Relaxed structures from a DFT study of randomly placed H atoms on C sites in TiC (Fm-3m); 2.9 per 100 lattice sites, or 6% of the C sites

They can include metastable forms, forms that only their symmetry keeps from distorting, and reference structures, such as a clean host or a free molecule. Many lattices were held, and may come from another functional. Learned potentials proposed many of the starting structures, and made any amorphous part.

A periodic cell (98 C, 6 H and 104 Ti atoms), relaxed in PBEsol with the lattice free:
208
Lattice="6.4461 -8.596 6.447 -10.7454 -6.449 -0.0006 4.2985 -6.4505 -10.7506" pbc="T T T"
Ti -2.157 -10.738 -8.713
C -4.294 -15.046 -8.6
Ti -4.289 -12.904 -8.581
C -2.148 -12.889 -8.585
Ti -0.01 -12.88 -8.606
C -0.01 -10.754 -8.586
C -4.288 -10.738 -8.604
Ti 2.162 -10.75 -8.609
C -2.162 -8.617 -8.603
Ti 0.008 -8.601 -8.585
C 2.15 -8.597 -8.6
Ti 4.297 -8.598 -8.604
Ti 2.152 -6.461 -8.615
C 4.298 -6.449 -8.602
Ti 0.019 -15.073 -6.555
Ti 2.15 -4.298 -6.556
Ti -4.324 -15.063 -6.461
C -4.284 -12.879 -6.453
Ti 2.153 -12.906 -6.458
C 4.299 -12.897 -6.453
Ti -4.387 -10.76 -6.452
Ti 4.308 -10.753 -6.458
H -2.162 -10.733 -6.457
Ti 0.107 -10.732 -6.467
C 6.449 -10.746 -6.452
C -4.283 -8.599 -6.462
C -0.017 -8.613 -6.454
Ti 2.165 -8.602 -6.46
C 4.303 -8.597 -6.451
Ti 4.283 -6.449 -6.455
Ti -2.158 -17.19 -6.445
C 0.017 -17.177 -6.417
C 2.13 -15.061 -6.417
C -2.134 -15.036 -6.437
Ti -2.14 -13.008 -6.449
C -0.015 -12.894 -6.432
Ti 6.442 -12.897 -6.44
C -6.442 -10.745 -6.447
C 2.136 -10.746 -6.449
Ti -2.126 -8.508 -6.438
Ti 0.025 -6.437 -6.447
C 2.149 -6.438 -6.435
Ti 2.143 -19.457 -4.317
C 0.005 -19.325 -4.304
Ti -0.097 -17.289 -4.304
C -2.131 -17.193 -4.304
H 2.132 -17.162 -4.295
Ti 4.412 -17.191 -4.318
C 6.437 -17.2 -4.305
Ti -2.263 -15.051 -4.291
H 0.027 -15.075 -4.304
C 4.276 -15.054 -4.3
C -4.292 -15.045 -4.305
Ti 2.25 -14.968 -4.312
Ti 6.465 -15.038 -4.299
C 8.597 -15.044 -4.305
Ti -4.289 -12.889 -4.323
C -2.142 -12.897 -4.311
C 2.144 -12.92 -4.296
Ti 4.318 -12.881 -4.319
C 6.443 -12.899 -4.303
Ti 8.579 -12.915 -4.307
Ti -0.026 -12.775 -4.328
C -0.018 -10.759 -4.319
Ti 6.428 -10.751 -4.299
Ti -6.362 -10.734 -4.302
C -4.302 -10.744 -4.314
Ti 2.17 -10.728 -4.298
C 4.292 -10.748 -4.298
C -6.462 -8.617 -4.302
Ti -4.282 -8.606 -4.291
C -2.149 -8.613 -4.319
Ti -0.016 -8.606 -4.303
C 2.147 -8.592 -4.304
Ti 4.298 -8.615 -4.313
Ti 2.134 -6.551 -4.317
C -4.299 -6.435 -4.316
Ti -2.166 -6.439 -4.295
C 0.019 -6.434 -4.297
C 4.28 -6.431 -4.289
Ti -0.087 -4.299 -4.29
H 2.152 -4.299 -4.301
Ti -2.162 -10.733 -4.19
Ti 2.132 -12.9 -2.253
Ti 4.289 -6.44 -2.264
Ti 0.003 -19.351 -2.172
Ti -2.159 -17.177 -2.162
C 0.018 -17.181 -2.197
C -2.136 -15.045 -2.171
C 2.132 -15.049 -2.176
Ti 4.3 -15.035 -2.152
C 6.447 -15.048 -2.156
Ti -2.143 -12.917 -2.165
C 0.011 -12.91 -2.153
Ti 6.451 -12.894 -2.172
C -6.459 -10.758 -2.15
Ti 4.292 -10.767 -2.15
C -2.152 -10.744 -2.164
C 6.448 -10.749 -2.155
C -8.596 -8.608 -2.164
Ti -6.454 -8.593 -2.171
C -4.299 -8.592 -2.151
C -0.004 -8.601 -2.152
C -2.147 -6.451 -2.154
Ti -0.009 -6.442 -2.17
C 0.008 -4.3 -2.162
Ti 0.009 -2.159 -2.16
Ti 2.151 -17.203 -2.061
Ti -4.325 -15.039 -2.136
Ti 0.017 -15.047 -2.052
C -4.313 -12.896 -2.136
C 4.285 -12.897 -2.132
C 8.594 -12.898 -2.14
Ti -4.305 -10.758 -2.122
C 2.143 -10.758 -2.145
Ti 0.013 -10.741 -2.122
Ti -2.15 -8.588 -2.137
Ti 2.153 -8.593 -2.144
C 4.3 -8.582 -2.138
C -6.446 -6.451 -2.148
Ti -4.3 -6.464 -2.137
C 2.162 -6.44 -2.147
Ti -2.146 -4.302 -2.13
Ti 2.159 -4.31 -2.038
C -2.146 -17.205 0.003
Ti -0.034 -17.209 0.023
Ti -2.16 -15.052 0.001
Ti 2.148 -15.13 0.019
C -4.308 -15.035 -0.006
C 0.014 -15.032 -0.016
C 4.286 -15.047 -0.006
Ti -4.209 -12.9 -0.008
C -2.15 -12.898 -0.002
Ti -0.095 -12.889 0.008
H 2.156 -12.907 -0.015
Ti 4.384 -12.897 -0.016
C 6.441 -12.897 0.004
C -4.312 -10.757 -0.001
C 0.01 -10.761 -0.005
Ti 6.469 -10.756 0.007
Ti -2.153 -10.734 0.003
Ti 2.142 -10.66 0.001
C 4.285 -10.742 -0.002
Ti -6.438 -10.645 0.012
Ti 4.307 -8.687 0.001
Ti -8.609 -8.587 0.009
C -6.447 -8.607 0.006
Ti -4.288 -8.587 -0.008
C -2.15 -8.6 0.002
Ti -0.018 -8.592 -0.003
C 2.157 -8.602 -0.003
Ti -6.437 -6.465 -0.015
C 0.014 -6.451 0
Ti 2.04 -6.457 0.012
H 4.305 -6.456 -0.003
C -8.596 -6.44 -0.003
C -4.301 -6.447 -0.001
Ti -2.155 -6.445 0.001
C -6.462 -4.285 0.01
Ti -4.275 -4.309 -0.006
C -2.147 -4.299 -0.001
Ti -0.016 -4.29 0.013
C 2.164 -4.314 -0.011
Ti -2.141 -2.154 0
C 0.006 -2.152 0.002
Ti -0.008 -0.023 -0.001
C -2.15 -15.056 2.146
Ti -4.319 -15.029 2.142
Ti 0.016 -15.024 2.149
C -4.311 -12.897 2.139
C 0.01 -12.898 2.134
C 4.302 -12.895 2.135
C -6.445 -10.758 2.137
Ti -4.313 -10.762 2.121
Ti 0.012 -10.752 2.134
C 2.149 -10.763 2.137
Ti 4.28 -10.754 2.15
C 6.466 -10.765 2.148
Ti -6.456 -8.594 2.137
Ti -2.141 -8.591 2.124
C 4.302 -8.586 2.132
C 2.163 -6.451 2.132
C -0.001 -4.3 2.149
Ti -2.154 -17.092 2.15
Ti -2.151 -12.898 2.154
C -2.148 -10.748 2.158
C -4.298 -8.597 2.164
C -0.005 -8.6 2.154
Ti 2.154 -8.578 2.152
C -2.146 -6.451 2.152
Ti -0.018 -6.45 2.162
Ti 2.154 -4.306 2.151
Ti 2.143 -12.893 2.255
Ti 4.297 -6.444 2.254
Ti -2.153 -10.747 4.195
Ti -2.15 -15.05 4.293
C -4.3 -15.044 4.297
Ti -4.286 -12.906 4.303
C -2.15 -12.888 4.307
Ti -0.015 -12.89 4.307
C 2.149 -12.896 4.285
C -0.016 -10.747 4.316
Ti 2.168 -10.734 4.299
C 4.296 -10.742 4.295
Ti 0.016 -8.608 4.286
C 2.147 -8.599 4.294
Ti 4.304 -8.608 4.309
C 4.295 -6.449 4.285

A periodic cell (98 C, 6 H and 104 Ti atoms), relaxed in PBEsol with the lattice free:
208
Lattice="-10.7456 -0.0006 -6.4527 -4.297 8.5982 8.602 4.2962 8.5951 -8.5992" pbc="T T T"
C -6.447 8.601 -12.897
Ti -4.39 8.596 -12.884
Ti -6.469 8.601 -10.77
C -4.282 8.591 -10.771
C -0.012 8.593 -10.765
Ti -4.275 10.739 -10.759
C -8.584 4.296 -10.736
Ti -8.593 6.428 -10.729
C -6.45 6.433 -10.739
Ti -4.298 6.439 -10.74
Ti -8.611 10.736 -10.678
C -6.464 10.742 -10.746
Ti -2.155 8.59 -10.639
Ti -6.426 10.733 -8.703
Ti -8.708 4.301 -8.596
H -6.432 4.289 -8.603
C -8.586 6.434 -8.605
C -4.318 6.43 -8.601
Ti -6.447 6.533 -8.616
Ti -2.136 6.458 -8.574
Ti -8.604 8.598 -8.582
C -6.446 8.591 -8.597
Ti -4.307 8.609 -8.58
C -2.155 8.592 -8.613
Ti 0.017 8.605 -8.58
C 2.145 8.608 -8.588
C -4.319 10.744 -8.594
C -8.587 10.753 -8.604
Ti -2.145 10.758 -8.601
Ti -8.604 12.794 -8.601
C -6.462 12.905 -8.584
Ti -6.457 13.007 -6.561
Ti -8.571 2.16 -6.45
C -6.449 2.151 -6.45
C -8.578 4.3 -6.469
C -4.316 4.301 -6.466
Ti -8.601 6.424 -6.462
Ti -4.297 6.425 -6.459
C -2.149 6.45 -6.453
C -6.45 6.454 -6.459
C 2.15 6.459 -6.455
C -8.574 8.618 -6.455
C -4.315 8.612 -6.452
C 0.01 8.61 -6.451
C -2.15 10.742 -6.451
C -8.556 12.889 -6.452
Ti -2.141 12.913 -6.455
C -10.728 15.037 -6.46
C -6.46 15.034 -6.465
Ti -6.452 4.3 -6.36
Ti -2.142 4.289 -6.437
Ti -0.012 6.431 -6.445
Ti -6.451 8.498 -6.443
Ti 2.143 8.488 -6.448
Ti -2.153 8.58 -6.437
C -10.732 10.744 -6.448
Ti -8.696 10.74 -6.431
Ti -0.096 10.747 -6.449
H -6.441 10.759 -6.447
Ti -4.216 10.754 -6.442
H 2.153 10.756 -6.426
C -4.334 12.876 -6.434
Ti -8.595 15.063 -6.329
C -8.6 2.134 -4.305
C -4.319 2.131 -4.299
Ti -10.657 2.161 -4.314
Ti -6.441 2.246 -4.298
C -10.753 4.284 -4.306
Ti -8.61 4.321 -4.284
C -6.447 4.286 -4.308
Ti -4.28 4.313 -4.286
C -2.156 4.293 -4.299
Ti -0.011 4.302 -4.309
C -8.602 6.447 -4.298
Ti -6.441 6.445 -4.289
C -4.302 6.445 -4.298
C -0.005 6.445 -4.3
Ti -10.727 6.46 -4.32
Ti -2.147 6.453 -4.301
C -10.742 8.601 -4.298
Ti -8.602 8.588 -4.303
C -6.447 8.614 -4.297
Ti -4.293 8.586 -4.304
C -2.157 8.597 -4.301
Ti 0.008 8.597 -4.305
C 2.147 8.611 -4.316
Ti -10.769 10.723 -4.304
Ti -2.139 10.734 -4.284
C 0.007 10.745 -4.308
C -8.561 10.769 -4.32
C -4.337 10.765 -4.315
C -10.738 12.894 -4.286
Ti -8.683 12.873 -4.299
Ti -4.197 12.888 -4.307
C -2.166 12.895 -4.297
Ti 0.018 12.894 -4.3
H -6.455 12.979 -4.3
Ti -10.763 15.041 -4.304
C -8.58 15.045 -4.312
Ti -6.435 15.049 -4.271
C -4.322 15.045 -4.301
Ti -6.446 10.642 -4.202
C -6.446 2.13 -2.164
Ti -4.319 2.142 -2.172
Ti -0.013 2.153 -2.165
Ti -10.765 4.31 -2.167
C -8.593 4.297 -2.155
C -4.297 4.298 -2.154
Ti -2.162 4.312 -2.161
C 0.014 4.297 -2.152
Ti -8.581 6.447 -2.162
Ti -0.015 6.459 -2.151
Ti -10.749 8.585 -2.159
Ti -2.155 8.597 -2.153
C -2.145 10.747 -2.15
Ti -12.887 10.765 -2.153
C -6.444 10.754 -2.178
Ti -10.751 12.896 -2.245
C -8.592 12.897 -2.153
C -4.309 12.896 -2.16
C -6.444 15.04 -2.166
Ti -4.314 15.043 -2.154
C -2.144 2.146 -2.134
Ti -6.447 4.311 -2.137
C -10.76 6.448 -2.135
C -6.447 6.448 -2.149
Ti -4.295 6.448 -2.148
C -2.146 6.444 -2.146
C -12.895 8.581 -2.133
C -8.594 8.599 -2.148
Ti -6.445 8.576 -2.134
C -4.296 8.595 -2.146
C 0.002 8.594 -2.148
Ti -4.298 10.749 -2.141
Ti -0.03 10.732 -2.147
C -10.743 10.763 -2.139
Ti -8.607 10.758 -2.132
Ti -6.44 12.9 -2.051
Ti -2.152 12.879 -2.143
C 0.015 12.909 -2.145
C -2.131 15.047 -2.146
Ti -0.1 15.042 -2.149
Ti -2.151 2.146 -0.11
Ti -0.009 0.008 -0.011
C -4.288 2.148 0.014
C -0.018 2.148 0.017
Ti -8.581 4.283 -0.008
C -6.453 4.296 -0.001
Ti -4.292 4.29 0.005
C -2.148 4.285 0.015
Ti -0.026 4.288 0.02
Ti -6.437 6.443 0.001
C -4.299 6.45 0.002
H -12.898 6.452 -0.014
Ti -10.633 6.46 -0.031
C -8.608 6.452 -0.004
Ti -2.152 6.458 -0.014
C 0 6.453 0.003
C -10.753 8.603 0.006
Ti -8.565 8.599 -0.013
C -6.454 8.605 0.003
Ti -4.292 8.596 -0.002
C -2.148 8.595 0.005
Ti -0.015 8.582 0
Ti -12.917 8.691 -0.01
C -12.89 10.741 0
Ti -10.734 10.673 -0.006
Ti -6.429 10.726 0.026
C -4.302 10.746 -0.001
Ti -2.155 10.745 0.004
C -8.614 10.759 -0.002
Ti -8.503 12.897 0.011
C -6.457 12.894 -0.006
Ti -4.283 12.895 0.01
C -2.148 12.894 0.004
Ti -0.01 12.915 -0.02
C -4.3 15.04 0.003
Ti -2.165 15.033 0
Ti -10.756 8.59 2.05
C -4.286 4.285 2.148
Ti -2.156 4.393 2.144
Ti -4.315 6.463 2.136
C -12.875 8.579 2.148
Ti -6.434 8.602 2.144
Ti -2.15 8.612 2.142
C -6.446 10.747 2.15
Ti -2.158 12.886 2.139
C -6.443 6.445 2.151
C -2.15 6.439 2.161
Ti -8.587 6.464 2.168
C -8.611 8.595 2.165
C -4.298 8.595 2.153
Ti -8.611 10.745 2.153
Ti -4.295 10.745 2.154
C -2.148 10.744 2.153
C -4.299 12.897 2.154
Ti -2.147 6.457 4.209
C -2.148 4.301 4.303
Ti -6.431 6.443 4.289
C -4.289 6.45 4.315
H -10.75 8.514 4.294
Ti -8.492 8.597 4.298
C -6.463 8.6 4.304
Ti -4.282 8.592 4.305
C -4.304 10.747 4.302
Ti -6.432 10.757 4.289
Ti -6.454 8.594 6.445
C -4.281 8.588 6.454

A periodic cell (98 C, 6 H and 104 Ti atoms), relaxed in PBEsol with the lattice free:
208
Lattice="-0.0003 -8.5991 8.6 -4.3008 8.5985 8.5996 -12.8898 -2.1468 -2.1465" pbc="T T T"
Ti -12.875 -2.157 -2.124
Ti -10.743 -2.153 0
C -12.887 -2.146 0.001
C -8.59 -2.147 0.004
Ti -12.878 -0.011 0.001
Ti -8.609 -0.013 0.004
Ti -4.298 -0.012 -0.001
Ti -4.297 -2.145 2.047
Ti -6.443 -4.287 2.142
Ti -12.867 -2.137 2.145
Ti -8.605 -2.148 2.139
C -8.596 0.003 2.149
C -12.903 -4.309 2.165
Ti -10.735 -4.304 2.156
C -8.593 -4.299 2.152
C -10.742 -2.148 2.152
C -6.434 -2.149 2.166
C -2.161 -2.149 2.163
C -12.906 0.001 2.153
Ti -10.731 0.001 2.15
Ti -6.438 -0.018 2.174
C -4.297 -0.002 2.167
Ti -2.159 -0.002 2.172
Ti -12.879 2.158 2.166
C -2.166 2.152 2.167
Ti -10.643 -6.451 4.302
H -12.892 -6.443 4.301
C -8.606 -6.446 4.299
Ti -4.308 -4.401 4.275
C -10.752 -4.311 4.304
Ti -8.608 -4.297 4.288
C -6.435 -4.288 4.313
C -2.144 -4.306 4.317
Ti -12.88 -4.189 4.312
C -12.888 -2.159 4.304
Ti -10.743 -2.136 4.301
C -8.583 -2.149 4.299
Ti -6.55 -2.133 4.285
H -4.302 -2.064 4.31
Ti -2.035 -2.148 4.31
Ti -12.88 0.012 4.314
C -10.745 0.001 4.302
Ti -8.616 0.004 4.302
C -6.437 0.002 4.299
Ti -4.295 0.005 4.304
C -2.165 0.001 4.301
Ti -15.046 2.143 4.298
C -12.893 2.15 4.303
Ti -6.558 2.128 4.323
H -4.296 2.067 4.299
Ti -2.046 2.146 4.3
Ti -10.754 2.153 4.303
C -8.587 2.151 4.304
Ti -12.895 4.293 4.309
Ti -8.623 4.308 4.308
C -2.167 4.287 4.298
Ti -6.448 -4.292 6.333
C -12.896 -8.582 6.447
Ti -10.745 -8.588 6.441
C -10.757 -6.448 6.44
C -2.132 -6.448 6.438
C -12.895 -4.314 6.436
Ti -10.758 -4.305 6.44
C -4.294 -4.277 6.442
Ti -2.251 -4.271 6.444
C -2.147 -2.166 6.435
C -12.897 -0.001 6.447
Ti -6.44 0.02 6.424
C -4.296 -0.004 6.434
Ti -2.17 0.015 6.435
C -6.433 2.15 6.437
C -2.164 2.147 6.435
Ti -12.891 2.153 6.448
C -4.299 4.281 6.435
C -8.591 -8.598 6.45
Ti -4.31 -6.468 6.453
Ti -8.578 -6.436 6.469
C -6.445 -6.432 6.467
C -8.577 -4.298 6.464
Ti -8.613 -2.157 6.458
C -6.437 -2.155 6.465
Ti -12.89 -2.129 6.456
C -10.741 -2.149 6.457
Ti -4.313 -2.141 6.548
Ti -15.029 0.002 6.466
Ti -10.741 0.002 6.455
C -8.6 0.002 6.455
Ti -8.615 2.15 6.46
C -15.043 2.151 6.454
C -10.745 2.151 6.452
Ti -15.034 4.299 6.451
C -12.893 4.3 6.45
Ti -10.748 4.3 6.455
C -8.596 4.301 6.454
Ti -6.44 4.275 6.467
Ti -12.897 6.45 6.453
Ti -8.605 6.451 6.451
Ti -4.29 6.455 6.465
Ti -12.886 -6.448 6.554
Ti -4.299 2.152 6.557
Ti -6.462 -2.049 8.517
C -10.74 -8.592 8.603
C -6.445 -8.584 8.594
C -2.153 -8.593 8.586
Ti -6.454 -6.563 8.585
Ti -10.748 -6.458 8.612
C -12.889 -6.447 8.588
C -8.578 -6.433 8.602
C -4.316 -6.431 8.609
Ti -2.119 -6.437 8.593
Ti -12.895 -4.29 8.617
C -10.729 -4.298 8.604
Ti -8.696 -4.29 8.612
H -6.432 -4.272 8.628
Ti -4.211 -4.292 8.616
C -2.156 -4.303 8.586
C -12.892 -2.153 8.6
C -8.557 -2.165 8.616
C -4.334 -2.168 8.605
Ti -15.013 -2.141 8.592
Ti -10.772 -2.141 8.593
Ti -2.115 -2.144 8.596
C -15.042 -0.002 8.601
Ti -12.895 0.01 8.605
C -10.74 -0.002 8.606
Ti -8.613 0.007 8.591
C -6.45 -0.006 8.612
Ti -4.28 0.006 8.608
C -2.156 -0.005 8.604
C -12.896 2.15 8.604
C -4.299 2.15 8.587
Ti -15.026 2.152 8.585
Ti -10.747 2.155 8.602
C -8.596 2.154 8.601
Ti -6.461 2.174 8.6
Ti -17.177 4.311 8.584
C -15.041 4.301 8.6
Ti -12.894 4.299 8.601
C -10.745 4.301 8.601
Ti -8.603 4.29 8.581
C -6.449 4.302 8.605
Ti -4.298 4.307 8.603
Ti -10.758 6.438 8.589
Ti -6.437 6.437 8.609
C -4.304 6.448 8.6
C -8.599 6.45 8.614
Ti -4.292 -6.458 10.641
Ti -8.61 -6.453 10.737
C -8.556 -4.281 10.733
H -6.446 -2.146 10.733
Ti -4.203 -2.144 10.737
Ti -10.768 0.005 10.737
Ti -6.448 0.104 10.658
Ti -12.878 2.156 10.741
Ti -6.467 4.327 10.734
C -10.741 -6.444 10.752
C -6.432 -6.428 10.766
Ti -15.01 -4.295 10.76
C -12.892 -4.302 10.75
Ti -10.764 -4.303 10.76
C -4.331 -4.298 10.75
Ti -2.146 -4.318 10.78
C -2.16 -2.151 10.751
C -15.055 -2.148 10.753
Ti -12.889 -2.142 10.758
C -10.732 -2.146 10.753
Ti -8.69 -2.149 10.754
Ti -15.032 0.014 10.761
C -12.891 0 10.751
C -8.556 -0.013 10.775
C -4.339 -0.019 10.771
C -15.06 2.148 10.765
C -10.745 2.147 10.753
Ti -8.602 2.142 10.751
C -6.447 2.126 10.753
Ti -4.294 2.146 10.753
C -8.593 4.318 10.776
C -4.298 4.298 10.762
Ti -6.44 -4.413 10.855
Ti -4.272 4.297 12.79
C -15.046 -4.295 12.9
C -10.739 -4.294 12.9
C -6.438 -4.296 12.892
Ti -4.287 -4.191 12.909
Ti -15.018 -2.162 12.912
Ti -10.767 -2.161 12.907
C -4.329 -2.152 12.888
C -12.896 -2.147 12.9
C -8.562 -2.139 12.888
C -15.054 0.017 12.903
Ti -12.892 -0.006 12.906
C -10.733 0.003 12.906
Ti -8.694 -0.008 12.898
H -6.449 -0.03 12.873
Ti -4.196 -0.018 12.881
Ti -10.756 2.137 12.885
C -8.591 2.158 12.897
C -4.314 2.154 12.913
Ti -6.426 2.255 12.919
Ti -6.461 -2.22 13.01
C -15.046 -2.147 15.048
C -6.449 -2.141 15.031
C -8.576 0.007 15.036
C -4.317 0.012 15.032
Ti -4.305 2.036 15.035
C -10.744 -2.146 15.05
Ti -10.766 -0.017 15.051
Ti -6.462 -0.008 15.167
